Relaxed structures: CuSn with Fe on 3 of 10 Cu sites and In on 1 of 10 Sn sites

The cell and atoms relaxed within their starting symmetry. The learned potential PET-MAD chose the sites of any additives.

The crystal (Cu7Fe3InSn9), relaxed in r2SCAN:
20
Lattice="6.5461 0.0027 0.0059 0.0029 7.1017 -0.001 -0.0562 -3.5522 8.0272" pbc="T T T"
Fe 6.533 0.017 0.01
Cu 3.242 3.545 0.016
Sn 0.94 4.715 0.813
Sn 4.271 5.909 0.794
Cu 1.97 -0.008 1.599
Fe 5.224 3.529 1.601
Sn 6.206 1.168 2.427
Sn 2.958 2.381 2.435
Cu 3.902 -0.032 3.212
Fe 0.664 3.532 3.207
Sn 1.597 -1.185 4.008
Sn 4.925 4.694 3.983
Cu 5.862 -0.005 4.821
Cu 2.603 3.58 4.835
In 3.578 1.183 5.625
Sn 0.275 2.41 5.621
Cu 1.273 0.017 6.406
Cu 4.518 3.593 6.431
Sn 2.206 -2.37 7.229
Sn 5.511 -1.148 7.225
